Relaxed structures from a DFT study of SiH2Cl2 adsorbed on hydroxylated α-Al2O3(0001), with 15.3 bridging OH per nm²

They can include metastable forms and reference structures, such as a clean host or a free molecule. Learned potentials proposed many of the starting structures, and made any amorphous part.

A slab (Al49Cl2H23O84Si), relaxed in r2SCAN+rVV10 with the first 35 atoms held:
159
Lattice="12.5758 0 0 -6.2879 10.891 0 0 0 28" pbc="T T F"
Al 0.001 0 5
Al 8.085 1.556 5
Al 3.594 3.112 5
Al -0.897 4.668 5
Al 7.187 6.224 5
Al 2.696 7.78 5
Al -1.796 9.335 5
O 11.002 0.59 5.137
O 1.299 1.069 5.137
O 3.871 1.453 5.137
O 6.511 2.146 5.137
O 9.383 2.625 5.137
O -0.621 3.009 5.137
O 2.019 3.702 5.137
O 4.892 4.181 5.137
O 7.464 4.565 5.137
O -2.472 5.258 5.137
O 0.401 5.737 5.137
O 2.972 6.121 5.137
O 5.612 6.814 5.137
O -4.091 7.293 5.137
O -1.519 7.677 5.137
O 1.121 8.369 5.137
O 3.994 8.848 5.137
O 6.565 9.233 5.137
O -3.37 9.925 5.137
O -0.498 10.404 5.137
O 2.074 10.789 5.137
Al 5.391 1.038 6.002
Al 0.899 2.594 6.002
Al 8.984 4.149 6.002
Al 4.492 5.705 6.002
Al 0.001 7.261 6.002
Al -4.49 8.817 6.002
Al 3.594 10.373 6.002
Al 2.695 0.52 6.279
Al 10.778 2.075 6.278
Al 6.29 3.631 6.283
Al 1.798 5.188 6.279
Al -2.695 6.741 6.283
Al 5.39 8.296 6.282
Al 0.902 9.854 6.281
O 4.275 0.061 7.288
O 6.785 0.554 7.284
O 9.595 0.931 7.275
O -0.222 1.624 7.268
O 2.299 2.114 7.276
O 5.103 2.484 7.282
O 7.868 3.176 7.279
O 10.38 3.673 7.276
O 0.612 4.046 7.276
O 3.379 4.732 7.276
O 5.893 5.225 7.279
O 8.7 5.604 7.278
O -1.114 6.292 7.28
O 1.4 6.78 7.275
O 4.211 7.153 7.277
O 6.974 7.846 7.282
O -3.093 8.349 7.292
O -0.28 8.717 7.283
O 2.481 9.397 7.277
O 4.992 9.891 7.272
O -4.768 10.269 7.289
Al 12.562 0.001 8.14
Al 8.088 1.553 8.155
Al 3.592 3.116 8.15
Al -0.904 4.671 8.153
Al 7.19 6.223 8.155
Al 2.701 7.773 8.152
Al -1.785 9.335 8.151
Al 5.395 1.038 8.613
Al 0.884 2.616 8.595
Al 8.982 4.146 8.613
Al 4.496 5.7 8.615
Al 0.008 7.255 8.613
Al -4.492 8.819 8.621
Al 3.585 10.365 8.614
O 1.071 0.974 9.418
O 8.356 0.115 9.46
O 11.177 0.47 9.461
O 3.87 1.643 9.479
O 6.699 2.033 9.463
O 9.198 2.514 9.462
O -0.628 3.234 9.458
O 2.213 3.583 9.452
O 4.712 4.06 9.463
O 7.468 4.791 9.464
O -2.287 5.145 9.464
O 0.219 5.625 9.465
O 2.977 6.333 9.462
O 5.803 6.698 9.468
O 8.306 7.194 9.471
O -1.527 7.899 9.452
O 1.318 8.251 9.452
O 3.817 8.734 9.461
O 6.564 9.457 9.461
O -3.166 9.845 9.528
O -0.699 10.309 9.509
Al 2.594 0.557 10.295
Al 10.776 2.069 10.389
Al 6.306 3.627 10.395
Al 1.809 5.171 10.393
Al -2.692 6.731 10.395
Al 5.395 8.29 10.397
Al 0.925 9.838 10.402
Al 12.538 0.008 10.718
Al 8.067 1.566 10.73
Al 3.599 3.12 10.729
Al -0.914 4.682 10.725
Al 7.168 6.242 10.732
Al 2.683 7.786 10.723
Al -1.773 9.305 10.723
O 2.49 1.952 11.524
O -0.234 8.827 11.527
O -4.742 10.465 11.535
O 6.931 0.439 11.591
O 9.609 1.091 11.559
O -0.423 1.538 11.605
H 0.303 2.183 11.626
O 5.141 2.636 11.556
O 7.673 3.093 11.622
O -2.049 3.555 11.599
O 0.628 4.189 11.565
O 3.174 4.629 11.627
O 6.04 5.106 11.604
O 8.712 5.776 11.57
O -1.317 6.205 11.617
O 1.554 6.651 11.597
H -0.567 6.823 11.648
O 4.223 7.313 11.567
O 6.768 7.766 11.626
O -2.925 8.237 11.614
O 2.287 9.309 11.612
O 5.147 9.774 11.614
H 5.048 0.588 11.726
H 8.434 3.697 11.653
H 3.921 5.249 11.671
H 7.517 8.383 11.664
H 3.033 9.927 11.661
O -1.964 10.835 11.97
H 7.175 0.174 12.486
H 9.774 1.283 12.482
H 2.428 1.815 12.479
H 5.286 2.83 12.483
H -1.704 3.284 12.453
H 0.793 4.432 12.477
H 6.392 4.831 12.454
H 8.885 5.99 12.486
H 1.893 6.407 12.461
H 4.382 7.556 12.479
H -2.59 7.962 12.471
H -0.032 8.98 12.46
H 5.512 9.517 12.465
H -4.67 10.76 12.456
Si -2.027 10.805 13.708
H 4.778 1.255 14.028
H -2.625 9.489 13.971
Cl 2.214 0.759 14.34
Cl -0.059 9.98 14.408

A slab (Al49Cl2H23O84Si), relaxed in r2SCAN+rVV10 with the first 35 atoms held:
159
Lattice="12.5758 0 0 -6.2879 10.891 0 0 0 28" pbc="T T F"
Al 0.001 0 5
Al 8.085 1.556 5
Al 3.594 3.112 5
Al -0.897 4.668 5
Al 7.187 6.224 5
Al 2.696 7.78 5
Al -1.796 9.335 5
O 11.002 0.59 5.137
O 1.299 1.069 5.137
O 3.871 1.453 5.137
O 6.511 2.146 5.137
O 9.383 2.625 5.137
O -0.621 3.009 5.137
O 2.019 3.702 5.137
O 4.892 4.181 5.137
O 7.464 4.565 5.137
O -2.472 5.258 5.137
O 0.401 5.737 5.137
O 2.972 6.121 5.137
O 5.612 6.814 5.137
O -4.091 7.293 5.137
O -1.519 7.677 5.137
O 1.121 8.369 5.137
O 3.994 8.848 5.137
O 6.565 9.233 5.137
O -3.37 9.925 5.137
O -0.498 10.404 5.137
O 2.074 10.789 5.137
Al 5.391 1.038 6.002
Al 0.899 2.594 6.002
Al 8.984 4.149 6.002
Al 4.492 5.705 6.002
Al 0.001 7.261 6.002
Al -4.49 8.817 6.002
Al 3.594 10.373 6.002
Al 2.695 0.519 6.281
Al 10.78 2.075 6.28
Al 6.289 3.631 6.281
Al 1.797 5.187 6.28
Al -2.694 6.742 6.281
Al 5.391 8.298 6.281
Al 0.899 9.854 6.28
O 4.275 0.065 7.283
O 6.788 0.559 7.279
O 9.597 0.933 7.278
O -0.216 1.621 7.279
O 2.298 2.115 7.277
O 5.106 2.488 7.28
O 7.868 3.177 7.281
O 10.381 3.671 7.278
O 0.614 4.045 7.278
O 3.378 4.733 7.279
O 5.891 5.226 7.278
O 8.699 5.601 7.279
O -1.115 6.289 7.28
O 1.399 6.782 7.277
O 4.208 7.156 7.279
O 6.97 7.845 7.28
O -3.092 8.339 7.279
O -0.283 8.713 7.28
O 2.479 9.4 7.279
O 4.992 9.894 7.277
O -4.774 10.268 7.279
Al 2.697 7.778 8.15
Al 0.001 -0.001 8.15
Al 8.086 1.554 8.151
Al 3.593 3.111 8.15
Al -0.897 4.666 8.15
Al 7.187 6.223 8.151
Al -1.796 9.334 8.151
Al 5.386 1.039 8.611
Al 0.895 2.594 8.611
Al 8.98 4.15 8.611
Al 4.49 5.705 8.612
Al -0.001 7.261 8.61
Al -4.494 8.819 8.613
Al 3.592 10.373 8.61
O 8.361 0.121 9.461
O 11.185 0.477 9.466
O 1.109 0.962 9.46
O 3.868 1.672 9.469
O 6.693 2.032 9.47
O 9.196 2.52 9.466
O -0.623 3.233 9.462
O 2.204 3.593 9.46
O 4.706 4.075 9.466
O 7.462 4.788 9.464
O -2.289 5.146 9.466
O 0.213 5.633 9.466
O 2.971 6.343 9.463
O 5.796 6.701 9.468
O 8.298 7.189 9.466
O -1.522 7.901 9.461
O 1.308 8.257 9.463
O 3.808 8.743 9.466
O 6.562 9.455 9.462
O -3.185 9.815 9.476
O -0.686 10.301 9.473
Al 2.686 0.519 10.393
Al 10.78 2.073 10.387
Al 6.29 3.629 10.388
Al 1.797 5.184 10.386
Al -2.695 6.741 10.383
Al 5.391 8.296 10.388
Al 0.905 9.853 10.38
Al 12.552 0.019 10.721
Al 8.064 1.577 10.723
Al 3.57 3.132 10.72
Al -0.922 4.687 10.722
Al 7.164 6.244 10.723
Al 2.675 7.797 10.721
Al -1.814 9.354 10.723
O 6.943 0.439 11.611
H 4.822 0.622 11.62
O 9.604 1.099 11.567
O -0.423 1.542 11.624
O 2.426 2.008 11.578
H 0.331 2.156 11.639
O 5.109 2.653 11.572
O 7.661 3.097 11.628
O -2.047 3.555 11.608
O 0.619 4.215 11.567
O 3.169 4.652 11.627
O 6.04 5.11 11.611
O 8.707 5.77 11.566
O -1.321 6.211 11.625
O 1.548 6.668 11.61
H -0.563 6.819 11.636
O 4.215 7.321 11.567
O 6.763 7.765 11.627
O -2.936 8.225 11.615
O -0.266 8.87 11.55
O 2.273 9.319 11.627
O 5.139 9.778 11.609
O -4.769 10.437 11.568
O -2.207 10.882 11.65
H 8.415 3.711 11.651
H 3.921 5.267 11.651
H 7.512 8.383 11.654
H 3.029 9.931 11.651
H 7.352 0.145 12.428
H -1.657 3.272 12.438
H 6.434 4.828 12.439
H 1.943 6.38 12.437
H -2.534 7.911 12.428
H 5.527 9.5 12.442
H 9.777 1.349 12.474
H 2.692 1.776 12.47
H 5.261 2.937 12.474
H 0.784 4.47 12.474
H 8.871 6.021 12.475
H 4.385 7.572 12.474
H -0.042 9.033 12.465
H -4.62 10.693 12.48
H 5.332 0.854 13.857
H -1.858 9.408 13.932
Si -1.836 10.761 14.497
Cl 2.532 0.612 14.637
Cl -1.162 10.552 16.43

A slab (Al49Cl2H23O84Si), relaxed in r2SCAN+rVV10 with the first 35 atoms held:
159
Lattice="12.5758 0 0 -6.2879 10.891 0 0 0 28" pbc="T T F"
Al 0.001 0 5
Al 8.085 1.556 5
Al 3.594 3.112 5
Al -0.897 4.668 5
Al 7.187 6.224 5
Al 2.696 7.78 5
Al -1.796 9.335 5
O 11.002 0.59 5.137
O 1.299 1.069 5.137
O 3.871 1.453 5.137
O 6.511 2.146 5.137
O 9.383 2.625 5.137
O -0.621 3.009 5.137
O 2.019 3.702 5.137
O 4.892 4.181 5.137
O 7.464 4.565 5.137
O -2.472 5.258 5.137
O 0.401 5.737 5.137
O 2.972 6.121 5.137
O 5.612 6.814 5.137
O -4.091 7.293 5.137
O -1.519 7.677 5.137
O 1.121 8.369 5.137
O 3.994 8.848 5.137
O 6.565 9.233 5.137
O -3.37 9.925 5.137
O -0.498 10.404 5.137
O 2.074 10.789 5.137
Al 5.391 1.038 6.002
Al 0.899 2.594 6.002
Al 8.984 4.149 6.002
Al 4.492 5.705 6.002
Al 0.001 7.261 6.002
Al -4.49 8.817 6.002
Al 3.594 10.373 6.002
Al 2.695 0.52 6.279
Al 10.778 2.076 6.279
Al 6.289 3.632 6.283
Al 1.798 5.188 6.279
Al -2.695 6.741 6.283
Al 5.39 8.296 6.282
Al 0.902 9.854 6.281
O 4.277 0.061 7.286
O 6.786 0.554 7.285
O 9.596 0.931 7.277
O -0.222 1.623 7.271
O 2.299 2.113 7.275
O 5.104 2.484 7.281
O 7.867 3.176 7.28
O 10.38 3.671 7.275
O 0.611 4.046 7.276
O 3.378 4.733 7.275
O 5.892 5.226 7.279
O 8.699 5.603 7.278
O -1.114 6.292 7.278
O 1.4 6.781 7.275
O 4.211 7.154 7.277
O 6.973 7.847 7.282
O -3.093 8.349 7.29
O -0.279 8.717 7.283
O 2.481 9.398 7.279
O 4.992 9.892 7.274
O -4.769 10.269 7.289
Al 12.565 0 8.143
Al 3.592 3.116 8.148
Al -1.786 9.334 8.147
Al 8.088 1.555 8.154
Al -0.905 4.67 8.152
Al 7.189 6.223 8.158
Al 2.701 7.773 8.152
Al 5.395 1.038 8.614
Al 0.884 2.614 8.596
Al 8.978 4.148 8.615
Al 4.495 5.7 8.616
Al 0.006 7.254 8.613
Al -4.491 8.818 8.621
Al 3.587 10.366 8.614
O 1.077 0.973 9.429
O 2.21 3.583 9.449
O -1.531 7.896 9.445
O 8.357 0.117 9.465
O 11.178 0.471 9.466
O 3.87 1.644 9.471
O 6.697 2.032 9.468
O 9.197 2.514 9.462
O -0.629 3.231 9.457
O 4.71 4.061 9.46
O 7.465 4.79 9.468
O -2.289 5.143 9.463
O 0.219 5.625 9.462
O 2.976 6.336 9.461
O 5.802 6.699 9.467
O 8.305 7.192 9.471
O 1.319 8.252 9.453
O 3.816 8.737 9.465
O 6.567 9.459 9.464
O -3.165 9.846 9.52
O -0.697 10.306 9.509
Al 2.611 0.56 10.3
Al 10.777 2.069 10.392
Al 6.296 3.629 10.408
Al 1.806 5.174 10.391
Al -2.694 6.728 10.403
Al 5.397 8.29 10.396
Al 0.927 9.837 10.396
Al 12.541 0.011 10.722
Al 8.065 1.577 10.725
Al 3.592 3.121 10.722
Al -0.915 4.679 10.722
Al 7.168 6.24 10.734
Al 2.684 7.787 10.726
Al -1.783 9.293 10.713
O 2.47 1.957 11.534
O -0.231 8.843 11.512
O -4.735 10.462 11.535
O 6.92 0.444 11.598
O 9.601 1.092 11.566
O -0.421 1.536 11.614
H 0.316 2.169 11.634
O 5.128 2.653 11.557
O 7.671 3.095 11.625
O -2.049 3.55 11.598
O 0.627 4.193 11.56
O 3.167 4.633 11.618
O 6.034 5.113 11.604
O 8.709 5.774 11.577
O -1.32 6.196 11.612
O 1.551 6.658 11.601
O 4.224 7.317 11.566
O 6.77 7.767 11.626
O -2.93 8.233 11.607
O 2.286 9.316 11.619
O 5.149 9.774 11.616
H 5.151 0.468 11.74
H 8.424 3.708 11.659
H 3.923 5.243 11.667
H -0.566 6.806 11.656
H 7.53 8.371 11.656
H 3.04 9.927 11.657
O -1.965 10.828 11.943
H 7.227 0.174 12.468
H 9.764 1.322 12.48
H 2.627 1.867 12.484
H 5.214 2.825 12.498
H -1.703 3.295 12.456
H 0.801 4.42 12.474
H 6.363 4.837 12.462
H 8.886 6.013 12.487
H 1.897 6.395 12.457
H 4.392 7.535 12.483
H -2.601 8.003 12.488
H -0.079 8.833 12.46
H 5.514 9.499 12.46
H -4.607 10.698 12.457
Si -2.058 10.738 13.687
H -3.46 10.294 13.83
H 5.609 0.264 14.009
Cl 3.571 1.859 14.415
Cl -1.472 8.684 14.384

A slab (Al49Cl2H23O84Si), relaxed in r2SCAN+rVV10 with the first 35 atoms held:
159
Lattice="12.5758 0 0 -6.2879 10.891 0 0 0 28" pbc="T T F"
Al 0.001 0 5
Al 8.085 1.556 5
Al 3.594 3.112 5
Al -0.897 4.668 5
Al 7.187 6.224 5
Al 2.696 7.78 5
Al -1.796 9.335 5
O 11.002 0.59 5.137
O 1.299 1.069 5.137
O 3.871 1.453 5.137
O 6.511 2.146 5.137
O 9.383 2.625 5.137
O -0.621 3.009 5.137
O 2.019 3.702 5.137
O 4.892 4.181 5.137
O 7.464 4.565 5.137
O -2.472 5.258 5.137
O 0.401 5.737 5.137
O 2.972 6.121 5.137
O 5.612 6.814 5.137
O -4.091 7.293 5.137
O -1.519 7.677 5.137
O 1.121 8.369 5.137
O 3.994 8.848 5.137
O 6.565 9.233 5.137
O -3.37 9.925 5.137
O -0.498 10.404 5.137
O 2.074 10.789 5.137
Al 5.391 1.038 6.002
Al 0.899 2.594 6.002
Al 8.984 4.149 6.002
Al 4.492 5.705 6.002
Al 0.001 7.261 6.002
Al -4.49 8.817 6.002
Al 3.594 10.373 6.002
Al 2.694 0.521 6.281
Al 10.781 2.075 6.281
Al 6.289 3.631 6.28
Al 1.797 5.187 6.282
Al -2.694 6.742 6.28
Al 5.39 8.299 6.281
Al 0.9 9.854 6.281
O 4.274 0.066 7.28
O 6.79 0.558 7.276
O 9.601 0.931 7.278
O -0.216 1.623 7.281
O 2.297 2.117 7.277
O 5.108 2.489 7.277
O 7.87 3.175 7.28
O 10.382 3.672 7.278
O 0.614 4.048 7.278
O 3.378 4.733 7.28
O 5.891 5.225 7.275
O 8.698 5.601 7.279
O -1.117 6.292 7.284
O 1.397 6.783 7.279
O 4.207 7.156 7.279
O 6.97 7.845 7.28
O -3.094 8.339 7.282
O -0.286 8.711 7.28
O 2.48 9.399 7.281
O 4.996 9.892 7.281
O -4.776 10.267 7.281
Al 8.09 1.55 8.15
Al 7.184 6.221 8.145
Al -1.798 9.338 8.146
Al 0.002 0.003 8.158
Al 3.595 3.111 8.152
Al -0.897 4.667 8.153
Al 2.696 7.777 8.152
Al 5.39 1.041 8.607
Al 0.896 2.599 8.614
Al 8.982 4.144 8.61
Al 4.485 5.704 8.611
Al -0.006 7.265 8.613
Al -4.494 8.819 8.61
Al 3.599 10.369 8.614
O 8.366 0.117 9.461
O 11.196 0.467 9.47
O 1.114 0.966 9.464
O 3.873 1.687 9.453
O 6.701 2.026 9.464
O 9.204 2.515 9.465
O -0.623 3.239 9.462
O 2.203 3.598 9.465
O 4.708 4.075 9.465
O 7.459 4.777 9.459
O -2.294 5.148 9.466
O 0.206 5.639 9.47
O 2.967 6.346 9.463
O 5.793 6.694 9.464
O 8.29 7.186 9.469
O -1.533 7.908 9.473
O 1.303 8.259 9.468
O 3.811 8.741 9.471
O 6.574 9.443 9.479
O -3.194 9.823 9.476
O -0.678 10.298 9.456
Al 2.702 0.558 10.39
Al 10.795 2.067 10.384
Al 6.29 3.607 10.387
Al 1.792 5.19 10.391
Al -2.708 6.744 10.377
Al 5.394 8.288 10.396
Al 0.905 9.851 10.387
Al 0.008 0.002 10.737
Al 8.076 1.567 10.721
Al 3.578 3.151 10.727
Al -0.93 4.7 10.728
Al 7.146 6.198 10.709
Al 2.674 7.799 10.724
Al -1.805 9.377 10.707
O 4.091 0.008 11.6
O 6.944 0.44 11.604
H 4.84 0.627 11.632
O 9.618 1.09 11.564
O -0.412 1.542 11.606
O 2.439 2.034 11.585
H 0.347 2.15 11.638
O 5.114 2.64 11.561
O 7.669 3.085 11.625
O -2.046 3.556 11.611
H 8.427 3.692 11.645
O 0.61 4.229 11.572
O 3.169 4.667 11.627
O 6.029 5.076 11.601
O 8.703 5.78 11.557
O -1.35 6.237 11.622
O 1.54 6.675 11.606
O 4.211 7.319 11.571
O 6.731 7.687 11.647
O -3.01 8.293 11.615
O -0.288 8.878 11.57
O 2.272 9.32 11.627
O 5.179 9.762 11.626
H 3.913 5.292 11.652
H -0.595 6.85 11.651
H 7.561 8.165 11.739
H 3.021 9.939 11.654
O -4.735 10.553 11.655
H -4.312 9.695 11.782
H 7.322 0.162 12.441
H 2.753 1.682 12.421
H -1.654 3.272 12.44
H 6.4 4.812 12.446
H 1.916 6.398 12.444
H 9.789 1.332 12.474
H 5.284 2.874 12.473
H 0.791 4.459 12.482
H 8.893 5.945 12.479
H 4.383 7.576 12.477
H -2.657 8.02 12.467
H -0.123 9.14 12.475
H 5.561 9.501 12.47
H 0.452 0.965 13.902
H 2.871 0.347 14.014
Si 1.512 0.193 14.559
Cl 7.299 9.088 14.573
Cl 1.596 0.816 16.52
